Relaxed structures from a DFT study of interstitial H in amorphous In-Ga-Zn oxide (In:Ga:Zn = 2:1:1)

They can include metastable forms and reference structures, such as a clean host or a free molecule. Learned potentials proposed many of the starting structures, and made any amorphous part.

A periodic cell (Ga18HIn36O99Zn18, charge -1), relaxed in r2SCAN:
172
Lattice="13.0742 0 0 0 13.0742 0 0 0 13.0742" pbc="T T T"
O 0.918 3.085 0.148
Zn 1.506 5 0.062
O 8.392 6.098 0.178
In 3.355 9.327 0.218
In 6.194 1.774 0.529
Zn 7.61 4.39 0.544
O 3.016 0.455 0.624
O 9.289 9.806 0.579
O 11.006 1.754 0.667
O 8.161 2.469 0.723
O 0.184 6.388 0.677
Zn 2.706 2.452 0.826
O 5.781 7.449 0.756
O 2.927 7.42 0.926
Ga 10.622 8.644 0.876
Zn 1.692 12.173 1.078
O 12.889 12.504 1.065
O 2.892 4.464 1.335
In 4.407 5.936 1.282
O 12.231 9.324 1.511
O 6.837 11.016 1.519
O 10.166 12.45 1.586
In 12.545 2.862 1.681
O 6.069 4.53 1.724
O 11.239 4.503 1.849
Ga 11.81 6.215 1.841
O 4.078 10.264 1.927
Zn 8.503 6.883 1.958
Zn 1.401 7.332 2.03
In 5.866 9.145 2.048
Zn 8.719 11.128 1.963
In 9.364 1.277 2.054
O 10.407 7.364 2.215
O 5.456 1.358 2.361
In 3.7 0.298 2.805
O 2.418 1.975 2.793
O 7.563 8.321 2.845
O 2.234 11.919 2.941
In 11.863 12.469 2.86
O 1.604 8.879 3.148
O 8.065 0.21 3.34
O 12.603 1.387 3.304
O 0.669 3.87 3.319
Zn 9.979 4.357 3.323
O 8.346 5.395 3.327
O 12.937 6.708 3.32
In 2.83 4.005 3.38
Ga 6.224 4.806 3.534
O 4.278 5.499 3.522
Ga 3.2 9.722 3.49
O 9.826 2.487 3.637
In 12.645 8.986 3.596
O 9.329 10.567 3.713
O 4.659 8.567 3.819
O 12.887 11.127 4.021
In 6.528 1.325 4.194
Ga 8.178 9.269 4.259
Ga 1.139 1.984 4.375
Ga 12.999 5.146 4.451
O 4.731 0.209 4.69
O 6.385 3.342 4.67
Ga 1.523 11.779 4.75
O 11.23 4.813 4.818
O 6.383 6.118 4.891
O 10.815 12.804 4.907
In 11.189 1.8 5.026
Ga 8.197 6.244 4.995
In 8.757 12.116 5.045
O 3.058 10.697 5.079
O 1.823 0.463 5.231
O 2.753 2.938 5.194
In 4.483 6.995 5.175
O 8.861 7.905 5.27
O 7.061 10.354 5.356
O 11.77 9.037 5.451
Zn 5.649 11.855 5.581
O 12.977 2.58 5.731
O 1.248 5.417 5.669
O 7.174 0.165 5.964
Zn 3.564 1.213 6
O 2.747 7.935 6.019
In 11.742 11.118 5.98
O 8.419 5.059 6.378
Zn 2.767 4.372 6.471
O 0.637 11.359 6.459
O 9.711 10.753 6.568
In 6.282 4.057 6.689
In 10.411 4.508 6.686
O 4.418 5.363 6.657
Zn 1.363 6.993 6.746
O 10.14 2.365 6.753
In 10.186 8.556 6.774
In 3.482 9.661 6.857
O 4.987 2.282 7.1
O 5.21 8.216 7.142
O 5.107 11.098 7.259
O 10.506 6.526 7.404
In 6.755 9.614 7.356
Zn 6.53 1.009 7.641
In 0.163 2.802 7.782
O 3.19 0.289 7.927
O 7.586 2.735 8.044
O 8.353 8.158 8.034
O 2.128 3.551 8.149
In 1.325 12.377 8.09
O 11.808 4.272 8.169
Zn 8.486 6.186 8.232
Ga 9.253 1.895 8.284
Zn 9.239 11.571 8.34
O 0.023 0.902 8.387
O 6.648 5.366 8.393
In 4.973 6.543 8.439
O 0.533 6.641 8.364
O 11.561 8.754 8.42
O 2.742 10.629 8.515
Ga 11.83 6.928 8.62
O 8.455 0.263 8.672
O 11.072 11.838 8.753
Ga 4.275 11.941 8.844
In 3.752 2.188 8.877
O 7.722 10.509 8.959
O 5.566 0.256 9.248
O 3.167 6.184 9.33
H 5.318 10.27 9.422
In 1.388 5.101 9.493
O 10.476 2.214 9.684
O 9.128 4.963 9.665
Ga 8.513 8.984 9.738
O 0.459 11.559 9.811
In 11.722 0.352 9.87
O 5.067 3.496 9.876
In 7.265 3.843 9.86
In 11.89 10.205 9.914
Ga 11.283 4.056 9.997
O 0.097 3.596 10.171
O 11.63 6.144 10.294
In 7.265 0.126 10.483
O 5.28 7.395 10.467
O 9.935 9.765 10.524
Zn 4.988 9.364 10.625
O 3.542 11.892 10.62
O 2.678 1.864 10.672
In 1.956 10.42 10.653
O 8.193 7.551 10.846
O 7.713 2.09 11.06
Ga 3.349 6.85 11.052
O 3.105 8.7 11.226
O 0.174 9.115 11.189
Zn 0.892 2.283 11.375
O 1.542 6.038 11.427
In 9.704 6.109 11.502
O 12.682 0.908 11.57
Ga 4.864 4.01 11.605
O 7.64 11.504 11.617
O 10.016 0.18 11.713
O 10.55 4.105 11.748
In 3.78 0.498 11.775
O 6.653 4.667 11.798
In 12.856 7.186 11.775
In 9.653 2.245 11.957
In 6.623 6.855 12.028
O 11.681 11.307 12.047
In 9.609 11.116 12.072
O 4.106 5.566 12.185
O 5.794 0.064 12.425
O 5.241 9.942 12.456
O 10.948 7.462 12.571
O 4.51 2.588 12.714
Ga 11.661 0.058 12.87
O 1.811 10.683 12.861
Ga 6.298 11.36 12.886
Zn 12.968 10.313 13.071

A periodic cell (Ga18HIn36O99Zn18, charge -1), relaxed in HSE06:
172
Lattice="13.0742 0 0 0 13.0742 0 0 0 13.0742" pbc="T T T"
Zn 1.512 5.005 0.055
O 0.922 3.089 0.159
O 8.384 6.083 0.176
In 3.372 9.324 0.198
Zn 7.579 4.38 0.544
O 3.021 0.454 0.624
In 6.171 1.731 0.553
O 9.336 9.831 0.559
O 11.007 1.762 0.671
O 8.128 2.443 0.719
O 0.187 6.398 0.666
O 5.776 7.448 0.743
Zn 2.717 2.459 0.828
Ga 10.633 8.635 0.849
O 2.942 7.431 0.919
Zn 1.705 12.163 1.073
O 12.899 12.515 1.063
In 4.403 5.94 1.278
O 2.885 4.488 1.353
O 12.249 9.293 1.491
O 6.848 10.989 1.494
O 10.166 12.471 1.626
In 12.545 2.866 1.68
O 6.065 4.565 1.749
Ga 11.818 6.222 1.829
O 11.265 4.509 1.86
O 4.085 10.218 1.921
Zn 8.505 6.873 1.968
Zn 1.4 7.35 2.002
In 5.87 9.13 2.048
Zn 8.737 11.108 1.954
In 9.36 1.287 2.052
O 10.409 7.362 2.185
O 5.443 1.345 2.382
In 3.679 0.317 2.838
O 2.431 1.996 2.788
O 7.565 8.331 2.85
In 11.879 12.507 2.849
O 2.264 11.904 2.933
O 1.606 8.864 3.161
O 12.613 1.403 3.297
O 0.673 3.867 3.337
Zn 10 4.365 3.335
O 8.367 5.401 3.349
O 12.929 6.711 3.312
O 8.061 0.257 3.356
In 2.823 4.015 3.382
O 4.268 5.498 3.537
Ga 3.204 9.707 3.488
O 9.864 2.489 3.616
Ga 6.2 4.812 3.557
In 12.653 8.99 3.573
O 9.282 10.58 3.731
O 4.664 8.563 3.832
O 12.888 11.136 3.986
In 6.515 1.333 4.206
Ga 8.154 9.269 4.282
Ga 1.139 1.997 4.373
Ga 13.002 5.161 4.443
O 4.74 0.208 4.703
O 6.38 3.346 4.689
Ga 1.527 11.779 4.735
O 11.25 4.796 4.837
O 6.384 6.131 4.888
O 10.816 12.82 4.888
In 11.186 1.81 5.027
Ga 8.195 6.248 5.006
In 8.764 12.141 5.031
O 3.03 10.671 5.079
O 1.855 0.465 5.171
O 2.747 2.947 5.188
In 4.485 6.996 5.18
O 8.862 7.909 5.276
O 11.758 9.048 5.412
O 7.055 10.334 5.399
Zn 5.675 11.855 5.592
O 1.242 5.426 5.666
O 12.978 2.529 5.75
In 11.738 11.118 5.911
O 7.183 0.164 5.959
Zn 3.56 1.217 6.003
O 2.774 7.929 6.055
O 8.427 5.076 6.394
O 0.6 11.424 6.435
Zn 2.759 4.37 6.473
O 9.743 10.778 6.563
O 10.128 2.382 6.743
In 6.263 4.052 6.704
In 10.416 4.52 6.693
O 4.417 5.365 6.654
Zn 1.357 6.997 6.737
In 10.196 8.56 6.766
In 3.496 9.664 6.856
O 4.973 2.288 7.12
O 5.215 8.217 7.17
O 5.099 11.102 7.263
O 10.531 6.533 7.389
In 6.743 9.614 7.392
Zn 6.533 1.017 7.644
In 0.159 2.788 7.786
O 3.163 0.3 7.938
O 7.58 2.747 8.046
O 8.371 8.157 8.038
In 1.306 12.367 8.095
O 2.112 3.549 8.153
O 11.804 4.247 8.173
Zn 8.465 6.185 8.227
Ga 9.247 1.91 8.278
Zn 9.238 11.587 8.329
O 0.031 0.903 8.422
O 6.618 5.355 8.389
In 4.959 6.54 8.438
O 0.528 6.641 8.361
O 11.559 8.76 8.414
O 2.738 10.634 8.493
Ga 11.829 6.938 8.62
O 8.446 0.279 8.664
O 11.041 11.85 8.848
Ga 4.254 11.954 8.828
In 3.74 2.191 8.889
O 7.745 10.493 8.964
O 5.566 0.242 9.241
O 3.168 6.163 9.333
H 5.316 10.207 9.375
In 1.377 5.109 9.485
O 10.475 2.217 9.673
O 9.087 4.984 9.678
Ga 8.537 8.973 9.739
O 0.473 11.512 9.794
In 11.707 0.379 9.884
O 5.068 3.467 9.898
In 7.252 3.847 9.862
In 11.889 10.202 9.916
Ga 11.303 4.05 10.005
O 0.107 3.607 10.179
O 11.623 6.14 10.285
In 7.256 0.145 10.469
O 5.271 7.361 10.48
O 9.951 9.737 10.547
Zn 4.989 9.337 10.616
In 1.964 10.404 10.644
O 3.54 11.882 10.606
O 2.699 1.851 10.69
O 8.188 7.559 10.862
O 7.735 2.092 11.033
Ga 3.347 6.833 11.051
O 3.101 8.687 11.215
O 0.161 9.104 11.194
Zn 0.901 2.285 11.38
O 1.527 6.042 11.412
In 9.69 6.1 11.498
O 12.695 0.906 11.566
Ga 4.86 3.998 11.618
O 7.661 11.553 11.621
O 10.034 0.196 11.733
O 10.531 4.095 11.729
In 3.769 0.467 11.782
O 6.637 4.67 11.798
In 12.846 7.179 11.764
In 9.645 2.243 11.957
In 6.63 6.848 12.03
In 9.623 11.129 12.044
O 11.685 11.32 12.053
O 4.07 5.538 12.19
O 5.779 0.055 12.426
O 5.241 9.952 12.432
O 10.947 7.434 12.56
O 4.524 2.59 12.742
O 1.824 10.67 12.849
Ga 11.676 0.068 12.867
Ga 6.31 11.352 12.87
Zn 12.975 10.305 13.05

A periodic cell (Ga18HIn36O99Zn18, charge +1), relaxed in r2SCAN:
172
Lattice="13.0742 0 0 0 13.0742 0 0 0 13.0742" pbc="T T T"
Zn 1.49 4.983 0.04
O 0.933 3.066 0.142
Zn 12.932 10.43 0.083
O 8.443 6.056 0.167
In 3.373 9.392 0.187
O 9.307 9.844 0.505
O 3.017 0.439 0.575
In 6.167 1.812 0.564
Zn 7.646 4.364 0.558
O 0.158 6.401 0.627
O 11.006 1.777 0.673
O 8.164 2.436 0.71
O 5.8 7.412 0.741
Zn 2.728 2.447 0.808
O 2.92 7.442 0.784
Ga 10.639 8.669 0.805
Zn 1.677 12.204 1.026
O 12.815 12.336 0.986
O 2.872 4.488 1.336
In 4.397 5.94 1.286
O 12.239 9.306 1.515
O 6.864 11.028 1.536
O 10.186 12.464 1.605
In 12.55 2.876 1.678
O 6.069 4.49 1.705
Ga 11.819 6.213 1.848
O 11.24 4.506 1.862
Zn 8.497 6.876 1.943
Zn 1.387 7.388 1.92
O 4.082 10.262 1.933
In 5.884 9.143 1.998
Zn 8.756 11.11 1.954
In 9.349 1.271 2.072
O 10.4 7.357 2.098
O 5.451 1.319 2.375
In 3.703 0.262 2.798
O 2.439 1.962 2.779
O 7.559 8.31 2.833
O 2.177 11.96 2.892
In 11.865 12.427 2.878
O 1.603 8.859 3.114
O 12.605 1.339 3.258
O 0.663 3.849 3.291
Zn 9.969 4.354 3.333
O 8.326 5.391 3.315
O 12.929 6.707 3.312
O 8.087 0.198 3.381
In 2.829 3.987 3.371
Ga 6.233 4.775 3.522
O 4.29 5.472 3.521
Ga 3.221 9.642 3.474
O 9.835 2.483 3.643
In 12.646 8.981 3.624
O 9.301 10.552 3.734
O 4.664 8.484 3.764
O 12.887 11.105 4.041
In 6.528 1.292 4.205
Ga 1.132 1.944 4.331
Ga 8.149 9.249 4.264
Ga 12.967 5.114 4.413
O 4.724 0.189 4.703
O 6.397 3.31 4.657
Ga 1.535 11.76 4.71
O 11.204 4.831 4.829
In 11.166 1.758 5.029
O 6.376 6.036 4.956
Ga 8.198 6.218 4.996
O 3.109 10.699 5.009
O 10.829 12.76 4.963
In 8.76 12.091 5.084
O 1.807 0.444 5.228
O 2.724 2.939 5.202
In 4.469 6.968 5.178
O 8.842 7.886 5.278
O 7.019 10.31 5.384
O 11.779 9.05 5.505
Zn 5.638 11.832 5.598
O 12.96 2.568 5.661
O 1.178 5.359 5.676
O 7.163 0.137 5.989
Zn 3.563 1.233 5.968
O 2.679 7.939 5.956
In 11.769 11.133 6.101
O 8.455 5.034 6.375
O 0.724 11.271 6.441
Zn 2.753 4.388 6.463
In 6.302 4.082 6.648
Zn 1.224 7.013 6.579
O 9.65 10.739 6.646
In 10.437 4.488 6.715
O 4.391 5.374 6.713
O 10.198 2.335 6.806
In 10.159 8.565 6.786
In 3.41 9.666 6.803
O 4.985 2.334 7.088
O 5.104 8.174 7.097
In 6.669 9.529 7.337
O 5.111 11.076 7.308
O 10.493 6.528 7.448
Zn 6.508 1.055 7.598
In 0.207 2.824 7.673
O 3.207 0.32 7.887
O 8.321 8.267 8.026
In 1.349 12.38 8.028
O 7.627 2.679 8.067
O 2.122 3.646 8.194
O 11.877 4.276 8.186
Zn 8.536 6.214 8.216
Ga 9.282 1.811 8.313
O 0.568 6.7 8.322
O 0.176 0.973 8.391
O 6.705 5.378 8.357
In 5.03 6.538 8.437
Zn 9.464 11.561 8.426
O 11.503 8.753 8.46
O 2.784 10.624 8.501
O 11.367 11.874 8.496
Ga 11.842 6.95 8.642
O 8.533 0.139 8.743
Ga 4.276 12.031 8.762
In 3.754 2.237 8.863
H 2.43 7.156 8.901
O 5.578 0.318 9.211
O 3.037 6.476 9.248
O 6.601 9.801 9.445
In 1.213 5.091 9.516
O 10.527 2.143 9.703
O 9.152 4.985 9.665
In 11.904 0.329 9.83
O 5.028 3.618 9.83
In 7.294 3.859 9.835
Ga 8.24 8.976 9.791
O 0.546 11.644 9.823
In 11.962 10.217 9.853
Ga 11.311 3.983 10.007
O 9.56 10.248 9.962
O 0.091 3.528 10.248
O 11.742 6.094 10.29
In 7.231 0.169 10.489
O 5.28 7.262 10.467
O 2.703 1.751 10.629
In 2.012 10.407 10.596
O 3.784 11.744 10.584
Zn 5.197 9.33 10.668
O 0.357 8.99 10.815
O 8.268 7.565 10.926
O 7.755 2.104 11.017
Ga 3.374 6.892 11.169
O 3.256 8.751 11.172
Zn 0.946 2.215 11.393
O 1.59 6.038 11.392
In 9.775 6.09 11.5
O 12.738 0.822 11.615
Ga 4.886 3.999 11.602
O 7.62 11.534 11.587
In 3.818 0.417 11.74
O 10.561 4.08 11.741
In 12.903 7.255 11.743
O 10.083 0.127 11.765
O 6.677 4.624 11.796
O 11.649 11.006 11.842
In 9.658 2.221 11.947
In 9.589 11.095 11.945
In 6.675 6.788 12.041
O 4.094 5.529 12.188
O 5.821 0.097 12.436
O 10.955 7.649 12.369
O 5.303 9.953 12.496
O 4.497 2.579 12.69
O 1.781 10.678 12.799
Ga 11.619 0.126 12.915
Ga 6.336 11.399 12.91

A periodic cell (Ga18HIn36O99Zn18, charge +1), relaxed in HSE06:
172
Lattice="13.0742 0 0 0 13.0742 0 0 0 13.0742" pbc="T T T"
Zn 1.494 4.992 0.038
Zn 12.929 10.441 0.074
O 0.936 3.075 0.16
O 8.43 6.041 0.167
In 3.391 9.385 0.165
O 9.351 9.873 0.484
O 3.009 0.441 0.571
In 6.153 1.75 0.573
Zn 7.612 4.35 0.558
O 0.159 6.416 0.612
O 11.006 1.803 0.679
O 8.132 2.41 0.708
O 5.785 7.426 0.722
Zn 2.741 2.459 0.813
O 2.93 7.45 0.77
Ga 10.651 8.666 0.775
Zn 1.69 12.185 1.021
O 12.812 12.334 0.98
In 4.395 5.949 1.281
O 2.864 4.523 1.357
O 12.254 9.282 1.497
O 6.873 11.001 1.508
O 10.187 12.496 1.64
In 12.555 2.891 1.688
O 6.068 4.547 1.733
Ga 11.823 6.228 1.83
O 11.266 4.519 1.877
Zn 1.385 7.41 1.889
O 4.087 10.212 1.924
Zn 8.771 11.1 1.94
Zn 8.502 6.865 1.953
In 5.887 9.132 2.008
In 9.343 1.289 2.077
O 10.4 7.362 2.066
O 5.443 1.299 2.386
In 3.681 0.287 2.833
O 2.456 1.99 2.773
O 7.561 8.317 2.84
O 2.205 11.946 2.882
In 11.876 12.462 2.872
O 1.603 8.843 3.124
O 12.621 1.353 3.247
O 0.665 3.845 3.313
Zn 9.992 4.366 3.35
O 8.349 5.399 3.34
O 12.913 6.713 3.304
O 8.084 0.246 3.397
In 2.821 4.006 3.375
Ga 6.209 4.787 3.546
O 4.279 5.478 3.539
Ga 3.22 9.63 3.472
O 9.878 2.489 3.625
In 12.652 8.984 3.6
O 9.261 10.571 3.741
O 4.668 8.489 3.788
O 12.885 11.113 4.008
In 6.513 1.3 4.211
Ga 1.136 1.962 4.328
Ga 8.139 9.251 4.28
Ga 12.969 5.135 4.404
O 4.735 0.189 4.715
O 6.39 3.315 4.672
Ga 1.534 11.765 4.695
O 11.226 4.809 4.855
O 10.829 12.778 4.942
In 11.166 1.77 5.035
O 6.376 6.047 4.961
Ga 8.197 6.223 5.008
O 3.07 10.674 5.011
In 8.768 12.117 5.07
O 1.847 0.449 5.162
O 2.722 2.948 5.194
In 4.467 6.969 5.185
O 8.846 7.892 5.284
O 7.023 10.293 5.419
O 11.768 9.057 5.465
Zn 5.665 11.837 5.619
O 12.966 2.511 5.686
O 1.181 5.373 5.661
O 7.173 0.137 5.984
Zn 3.56 1.237 5.971
O 2.698 7.932 5.99
In 11.76 11.128 6.028
O 8.462 5.051 6.392
O 0.677 11.353 6.422
Zn 2.742 4.386 6.467
Zn 1.225 7.013 6.579
O 9.691 10.759 6.632
In 6.281 4.078 6.658
In 10.44 4.496 6.727
O 4.385 5.376 6.71
O 10.19 2.348 6.803
In 10.17 8.567 6.782
In 3.42 9.665 6.799
O 4.975 2.338 7.107
O 5.106 8.168 7.116
In 6.659 9.513 7.348
O 5.099 11.064 7.309
O 10.508 6.531 7.443
Zn 6.515 1.063 7.6
In 0.2 2.804 7.684
O 3.185 0.325 7.895
O 8.325 8.265 8.022
In 1.331 12.372 8.047
O 7.631 2.683 8.075
O 2.105 3.639 8.197
O 11.87 4.245 8.196
Zn 8.517 6.209 8.208
Ga 9.286 1.817 8.317
O 6.672 5.358 8.349
O 0.562 6.684 8.321
O 0.197 0.98 8.446
In 5.02 6.532 8.433
O 11.506 8.754 8.449
Zn 9.483 11.567 8.425
O 2.769 10.621 8.477
Ga 11.842 6.954 8.645
O 11.366 11.891 8.569
O 8.538 0.147 8.738
Ga 4.255 12.033 8.751
In 3.745 2.234 8.874
H 2.432 7.137 8.9
O 5.583 0.291 9.194
O 3.038 6.462 9.245
O 6.604 9.783 9.439
In 1.209 5.089 9.51
O 10.534 2.139 9.705
O 9.097 5.016 9.685
In 7.281 3.856 9.837
Ga 8.24 8.964 9.788
In 11.978 10.212 9.84
O 0.564 11.617 9.826
In 11.905 0.336 9.86
O 5.036 3.574 9.856
Ga 11.336 3.972 10.023
O 9.541 10.242 9.954
O 0.103 3.544 10.27
O 11.73 6.085 10.282
In 7.223 0.175 10.466
O 5.277 7.233 10.468
In 2.013 10.38 10.586
O 3.746 11.753 10.562
O 2.732 1.764 10.653
Zn 5.201 9.294 10.657
O 0.364 8.959 10.781
O 7.77 2.094 10.999
O 8.257 7.581 10.951
Ga 3.37 6.877 11.167
O 3.258 8.734 11.158
Zn 0.958 2.22 11.404
O 1.581 6.036 11.377
In 9.754 6.081 11.498
O 12.761 0.817 11.626
Ga 4.885 3.984 11.617
O 7.647 11.587 11.598
In 3.793 0.388 11.746
O 10.533 4.07 11.722
In 12.895 7.246 11.722
O 10.122 0.132 11.786
O 6.665 4.624 11.796
O 11.648 10.948 11.813
In 9.65 2.212 11.938
In 9.608 11.105 11.915
In 6.677 6.778 12.045
O 4.075 5.511 12.186
O 5.793 0.079 12.424
O 10.956 7.616 12.362
O 5.293 9.971 12.46
O 4.515 2.59 12.733
O 1.79 10.655 12.792
Ga 11.636 0.173 12.938
Ga 6.345 11.388 12.891

A periodic cell (Ga18HIn36O99Zn18, charge +1), relaxed in r2SCAN:
172
Lattice="13.0742 0 0 0 13.0742 0 0 0 13.0742" pbc="T T T"
O 0.91 3.106 0.137
Zn 1.492 5.034 0.052
O 8.424 6.067 0.162
In 3.405 9.373 0.164
Zn 13.039 10.466 0.448
Zn 7.638 4.368 0.54
O 9.34 9.879 0.515
O 3.04 0.475 0.567
In 6.153 1.83 0.565
O 11.01 1.828 0.646
O 8.165 2.431 0.693
O 0.153 6.442 0.657
O 5.796 7.456 0.732
Zn 2.719 2.476 0.79
Ga 10.624 8.655 0.833
O 2.928 7.471 0.87
Zn 1.742 12.236 1.022
O 12.844 12.388 1.032
O 2.877 4.493 1.311
In 4.395 5.967 1.263
O 6.866 11.047 1.545
O 12.172 9.306 1.644
O 10.181 12.508 1.619
In 12.569 2.93 1.709
O 6.06 4.501 1.685
O 11.239 4.528 1.865
Ga 11.818 6.237 1.871
Zn 8.468 6.878 1.938
O 4.075 10.29 1.906
Zn 1.381 7.406 1.961
In 5.872 9.167 2.01
Zn 8.758 11.132 1.958
In 9.324 1.299 2.086
O 10.371 7.344 2.115
O 5.441 1.343 2.379
In 3.689 0.303 2.812
O 2.396 1.976 2.759
O 7.565 8.343 2.811
O 2.187 11.967 2.896
In 11.828 12.469 2.92
O 1.581 8.923 3.105
O 12.592 1.376 3.27
O 0.656 3.884 3.324
Zn 9.975 4.378 3.337
O 8.328 5.389 3.296
O 8.065 0.228 3.393
In 2.816 4.005 3.352
O 12.915 6.726 3.352
Ga 6.196 4.79 3.499
O 4.264 5.494 3.488
Ga 3.21 9.693 3.459
O 9.844 2.503 3.643
In 12.655 8.974 3.702
O 9.275 10.577 3.745
O 4.654 8.537 3.763
O 12.876 11.135 4.041
In 6.504 1.312 4.218
Ga 8.118 9.269 4.262
Ga 1.13 1.968 4.359
Ga 12.971 5.146 4.47
O 6.36 3.332 4.64
O 4.709 0.198 4.706
Ga 1.519 11.768 4.717
O 11.206 4.804 4.856
O 6.353 6.097 4.87
In 11.171 1.792 5.043
Ga 8.166 6.219 4.968
O 3.089 10.716 5.025
O 10.797 12.791 4.957
In 4.449 6.994 5.147
In 8.722 12.109 5.089
O 1.789 0.447 5.237
O 2.737 2.925 5.167
O 8.796 7.89 5.266
O 6.988 10.321 5.39
O 11.709 9.101 5.507
Zn 5.603 11.831 5.605
O 12.966 2.566 5.711
O 1.217 5.386 5.688
O 2.657 7.96 5.909
O 7.135 0.141 6
Zn 3.554 1.237 5.973
In 11.723 11.171 6.075
O 8.371 5.006 6.332
Zn 2.763 4.371 6.434
O 0.68 11.279 6.451
In 6.272 4.092 6.635
O 4.394 5.371 6.63
O 9.602 10.74 6.646
In 10.337 4.444 6.703
Zn 1.353 6.987 6.731
O 10.16 2.298 6.815
In 10.107 8.544 6.757
In 3.384 9.657 6.818
O 4.995 2.333 7.079
O 5.083 8.189 7.099
O 5.074 11.077 7.319
O 10.378 6.481 7.409
In 6.644 9.542 7.353
Zn 6.509 1.068 7.61
In 0.183 2.872 7.737
O 3.195 0.332 7.877
O 8.297 8.283 8.041
In 1.331 12.416 8.004
O 7.641 2.675 8.093
O 2.15 3.592 8.14
O 11.764 4.269 8.189
Zn 8.461 6.225 8.228
O 6.651 5.375 8.343
O 0.487 6.581 8.313
O 0.178 0.999 8.438
Ga 9.287 1.808 8.359
In 4.957 6.521 8.416
O 11.481 8.624 8.367
Zn 9.43 11.585 8.398
O 11.346 11.924 8.403
O 2.729 10.648 8.498
Ga 11.777 6.792 8.573
O 8.525 0.139 8.775
In 3.761 2.245 8.85
Ga 4.238 12.037 8.762
O 5.556 0.311 9.211
O 3.149 6.271 9.313
In 1.423 5.133 9.493
O 6.669 9.928 9.452
In 11.974 10.194 9.525
O 10.557 2.125 9.742
O 9.054 5.045 9.711
In 7.272 3.858 9.844
Ga 8.264 9.015 9.794
O 0.471 11.613 9.793
In 11.92 0.32 9.867
O 5.075 3.537 9.865
O 9.655 10.258 9.946
Ga 11.373 4.026 10.041
O 0.16 3.595 10.171
O 11.647 6.084 10.289
O 5.342 7.367 10.437
In 7.194 0.159 10.49
O 2.721 1.796 10.624
Zn 5.233 9.361 10.646
In 1.966 10.398 10.602
O 3.707 11.777 10.577
O 0.223 9.002 10.782
O 7.809 2.073 11.011
Ga 3.398 6.9 11.041
O 8.289 7.667 10.993
O 3.231 8.767 11.167
Zn 0.978 2.296 11.365
O 1.573 6.07 11.427
In 9.741 6.107 11.506
O 12.9 0.799 11.619
Ga 4.873 4.033 11.603
H 12.263 9.804 11.64
O 10.355 0.007 11.699
In 3.821 0.448 11.724
O 10.567 4.077 11.734
In 12.879 7.197 11.703
O 7.724 11.612 11.66
O 6.671 4.636 11.799
In 9.688 2.202 11.917
In 9.683 11.061 11.938
In 6.661 6.817 12.025
O 11.774 10.63 11.96
O 4.133 5.601 12.168
O 5.824 0.111 12.415
O 10.969 7.636 12.406
O 5.31 10.014 12.454
O 4.492 2.607 12.693
O 1.77 10.664 12.825
Ga 6.371 11.421 12.914
Ga 11.759 0.275 12.957
